Relaxed surfaces of LiCuP (P4/nmm)

Miller indices refer to the conventional cell with roughly a = 3.7 Å, c = 6.1 Å. A slab's termination, or an adsorbate's site, needn't be the most stable one. Unless it was free, the lattice is the bulk crystal's, which may come from another functional.

A (001) slab (4 Cu, 4 Li and 4 P atoms), relaxed in r2SCAN:
12
Lattice="3.7053 0 0 0 3.7053 0 0 0 24.4669" pbc="T T F"
Li 0.926 0.926 7.132
P 2.779 2.779 7.703
Cu 2.779 0.926 9.178
Cu 0.926 2.779 9.178
P 0.926 0.926 10.621
Li 2.779 2.779 11.277
Li 0.926 0.926 13.19
P 2.779 2.779 13.846
Cu 2.779 0.926 15.289
Cu 0.926 2.779 15.289
P 0.926 0.926 16.764
Li 2.779 2.779 17.335

A (001) slab with H added as an adsorbate (16 Cu, 1 H, 16 Li and 16 P atoms), relaxed in r2SCAN with the first 24 atoms held:
49
Lattice="7.4106 0 0 0 7.4106 0 0 0 24.4669" pbc="T T F"
Li 0.926 0.926 5.882
Li 4.632 0.926 5.882
Li 0.926 4.632 5.882
Li 4.632 4.632 5.882
P 2.779 2.779 6.453
P 6.484 2.779 6.453
P 2.779 6.484 6.453
P 6.484 6.484 6.453
Cu 2.779 0.926 7.928
Cu 6.484 0.926 7.928
Cu 0.926 2.779 7.928
Cu 4.632 2.779 7.928
Cu 2.779 4.632 7.928
Cu 6.484 4.632 7.928
Cu 0.926 6.484 7.928
Cu 4.632 6.484 7.928
P 0.926 0.926 9.371
P 4.632 0.926 9.371
P 0.926 4.632 9.371
P 4.632 4.632 9.371
Li 2.779 2.779 10.027
Li 6.484 2.779 10.027
Li 2.779 6.484 10.027
Li 6.484 6.484 10.027
Li 0.926 0.926 11.921
Li 4.632 0.926 11.926
Li 0.926 4.632 11.936
Li 4.632 4.632 11.921
P 2.786 2.772 12.596
P 6.478 2.772 12.596
P 2.786 6.491 12.596
P 6.478 6.491 12.596
Cu 0.926 2.783 14.029
Cu 2.775 4.632 14.029
Cu 6.488 4.632 14.029
Cu 0.926 6.481 14.029
Cu 2.718 0.926 14.054
Cu 6.545 0.926 14.054
Cu 4.632 2.84 14.054
Cu 4.632 6.423 14.054
P 4.632 0.926 15.353
P 0.926 4.632 15.512
P 0.926 0.926 15.573
P 4.632 4.632 15.573
Li 2.698 2.86 16.041
Li 6.565 2.86 16.041
Li 2.698 6.403 16.041
Li 6.565 6.403 16.041
H 4.632 0.926 16.794

A (001) slab with S added as an adsorbate (16 Cu, 16 Li, 16 P and 1 S atoms), relaxed in r2SCAN with the first 24 atoms held:
49
Lattice="7.4106 0 0 0 7.4106 0 0 0 24.4669" pbc="T T F"
Li 0.926 0.926 5.882
Li 4.632 0.926 5.882
Li 0.926 4.632 5.882
Li 4.632 4.632 5.882
P 2.779 2.779 6.453
P 6.484 2.779 6.453
P 2.779 6.484 6.453
P 6.484 6.484 6.453
Cu 2.779 0.926 7.928
Cu 6.484 0.926 7.928
Cu 0.926 2.779 7.928
Cu 4.632 2.779 7.928
Cu 2.779 4.632 7.928
Cu 6.484 4.632 7.928
Cu 0.926 6.484 7.928
Cu 4.632 6.484 7.928
P 0.926 0.926 9.371
P 4.632 0.926 9.371
P 0.926 4.632 9.371
P 4.632 4.632 9.371
Li 2.779 2.779 10.027
Li 6.484 2.779 10.027
Li 2.779 6.484 10.027
Li 6.484 6.484 10.027
Li 0.926 0.926 11.924
Li 4.632 0.926 11.919
Li 0.926 4.632 11.919
Li 4.632 4.632 11.939
P 2.777 2.777 12.601
P 6.486 2.777 12.601
P 2.777 6.486 12.601
P 6.486 6.486 12.601
Cu 2.857 0.926 14.025
Cu 6.406 0.926 14.025
Cu 0.926 2.857 14.025
Cu 0.926 6.406 14.025
Cu 4.632 2.811 14.093
Cu 2.811 4.632 14.093
Cu 6.452 4.632 14.093
Cu 4.632 6.452 14.093
P 0.926 0.926 15.269
P 4.632 0.926 15.559
P 0.926 4.632 15.559
P 4.632 4.632 15.595
Li 2.727 2.727 16.302
Li 6.537 2.727 16.302
Li 2.727 6.537 16.302
Li 6.537 6.537 16.302
S 0.926 0.926 17.347
